Relaxed surfaces of PtPdSi2 (P21/m)

Miller indices refer to the conventional cell with roughly a = 5.6 Å, b = 3.5 Å, c = 6.0 Å, beta = 90.3°. A slab's termination, or an adsorbate's site, needn't be the most stable one. Unless it was free, the lattice is the bulk crystal's, which may come from another functional.

A (11-1) slab (6 Pd, 6 Pt and 12 Si atoms), relaxed in RPBE:
24
Lattice="6.7034 0 0 -1.9072 6.8153 0 0 0 22.0936" pbc="T T F"
Pd 2.621 4.456 7.537
Si 0.264 3.901 7.887
Si 2.682 6.709 8.228
Si 2.075 0.542 8.303
Pt -1.51 5.573 8.344
Pt -0.452 1.625 8.476
Si 4.4 3.204 8.705
Pd 1.955 2.665 9.583
Pd 0.942 5.481 9.896
Si 5.152 5.094 10.674
Si 0.039 1.878 10.937
Pt 3.341 6.743 10.861
Si 2.82 0.828 11.156
Pt 4.314 2.778 11.232
Si 2.503 4.427 11.42
Pd 0.009 4.04 12.198
Pd 0.904 0.041 12.511
Si 3.254 6.317 13.388
Pt 3.31 1.081 13.618
Pt 2.461 3.948 13.749
Si 0.784 2.163 13.79
Si 4.973 2.813 13.866
Si 0.687 5.62 14.206
Pd 5.033 5.065 14.557

A (11-1) slab with H added as an adsorbate (1 H, 6 Pd, 6 Pt and 12 Si atoms), relaxed in RPBE with the first 15 atoms held:
25
Lattice="6.7034 0 0 -1.9072 6.8153 0 0 0 22.0936" pbc="T T F"
Pd 2.621 4.456 6.287
Si 0.264 3.901 6.637
Si 2.682 6.709 6.978
Si 2.075 0.542 7.053
Pt -1.51 5.573 7.094
Pt -0.452 1.625 7.226
Si 4.4 3.204 7.455
Pd 1.955 2.665 8.333
Pd 0.942 5.481 8.646
Si 5.152 5.094 9.424
Pt 3.341 6.743 9.611
Si 0.039 1.878 9.687
Si 2.82 0.828 9.906
Pt 4.314 2.778 9.982
Si 2.503 4.427 10.17
Pd 0.008 4.042 10.97
Pd 0.913 0.035 11.276
Si 3.296 6.316 12.145
Pt 3.345 1.071 12.36
Si 0.783 2.157 12.544
Pt 2.471 3.917 12.489
Si 4.973 2.837 12.625
Si 0.71 5.617 12.854
Pd 4.996 5.075 13.371
H 0.056 5.291 14.262

A (11-1) slab with H added as an adsorbate (1 H, 6 Pd, 6 Pt and 12 Si atoms), relaxed in RPBE with the first 15 atoms held:
25
Lattice="6.7034 0 0 -1.9072 6.8153 0 0 0 22.0936" pbc="T T F"
Pd 2.621 4.456 6.287
Si 0.264 3.901 6.637
Si 2.682 6.709 6.978
Si 2.075 0.542 7.053
Pt -1.51 5.573 7.094
Pt -0.452 1.625 7.226
Si 4.4 3.204 7.455
Pd 1.955 2.665 8.333
Pd 0.942 5.481 8.646
Si 5.152 5.094 9.424
Pt 3.341 6.743 9.611
Si 0.039 1.878 9.687
Si 2.82 0.828 9.906
Pt 4.314 2.778 9.982
Si 2.503 4.427 10.17
Pd -0.008 3.955 11.093
Pd 0.914 0.054 11.275
Si 3.309 6.397 12.142
Pt 3.335 1.134 12.354
Si 4.841 2.978 12.538
Pt 2.524 4.025 12.506
Si 0.977 2.125 12.653
Si 0.737 5.688 12.968
Pd 5.077 5.155 13.349
H 0.396 1.992 14.033

A (11-1) slab with CO added as an adsorbate (1 C, 1 O, 6 Pd, 6 Pt and 12 Si atoms), relaxed in RPBE with the first 15 atoms held:
26
Lattice="6.7034 0 0 -1.9072 6.8153 0 0 0 22.0936" pbc="T T F"
Pd 2.621 4.456 6.287
Si 0.264 3.901 6.637
Si 2.682 6.709 6.978
Si 2.075 0.542 7.053
Pt -1.51 5.573 7.094
Pt -0.452 1.625 7.226
Si 4.4 3.204 7.455
Pd 1.955 2.665 8.333
Pd 0.942 5.481 8.646
Si 5.152 5.094 9.424
Pt 3.341 6.743 9.611
Si 0.039 1.878 9.687
Si 2.82 0.828 9.906
Pt 4.314 2.778 9.982
Si 2.503 4.427 10.17
Pd -0.033 4.063 11.022
Pd 0.913 0.018 11.294
Si 3.33 6.317 12.149
Pt 3.362 1.089 12.354
Pt 2.509 3.936 12.493
Si 0.836 2.152 12.568
Si 5.011 2.825 12.566
Si 0.76 5.645 12.885
Pd 5.145 5.095 13.465
C 5.149 4.892 15.416
O 5.157 4.727 16.556

A (11-1) slab with CO added as an adsorbate (1 C, 1 O, 6 Pd, 6 Pt and 12 Si atoms), relaxed in RPBE with the first 15 atoms held:
26
Lattice="6.7034 0 0 -1.9072 6.8153 0 0 0 22.0936" pbc="T T F"
Pd 2.621 4.456 6.287
Si 0.264 3.901 6.637
Si 2.682 6.709 6.978
Si 2.075 0.542 7.053
Pt -1.51 5.573 7.094
Pt -0.452 1.625 7.226
Si 4.4 3.204 7.455
Pd 1.955 2.665 8.333
Pd 0.942 5.481 8.646
Si 5.152 5.094 9.424
Pt 3.341 6.743 9.611
Si 0.039 1.878 9.687
Si 2.82 0.828 9.906
Pt 4.314 2.778 9.982
Si 2.503 4.427 10.17
Pd -0.026 3.969 11.052
Pd 0.916 0.023 11.255
Si 3.269 6.394 12.114
Pt 3.312 1.16 12.345
Si 0.983 2.141 12.516
Pt 2.473 4.046 12.534
Si 4.822 3.011 12.678
Si 0.69 5.718 12.958
Pd 5.025 5.233 13.389
C -0.375 2.205 13.935
O -0.468 1.884 15.082
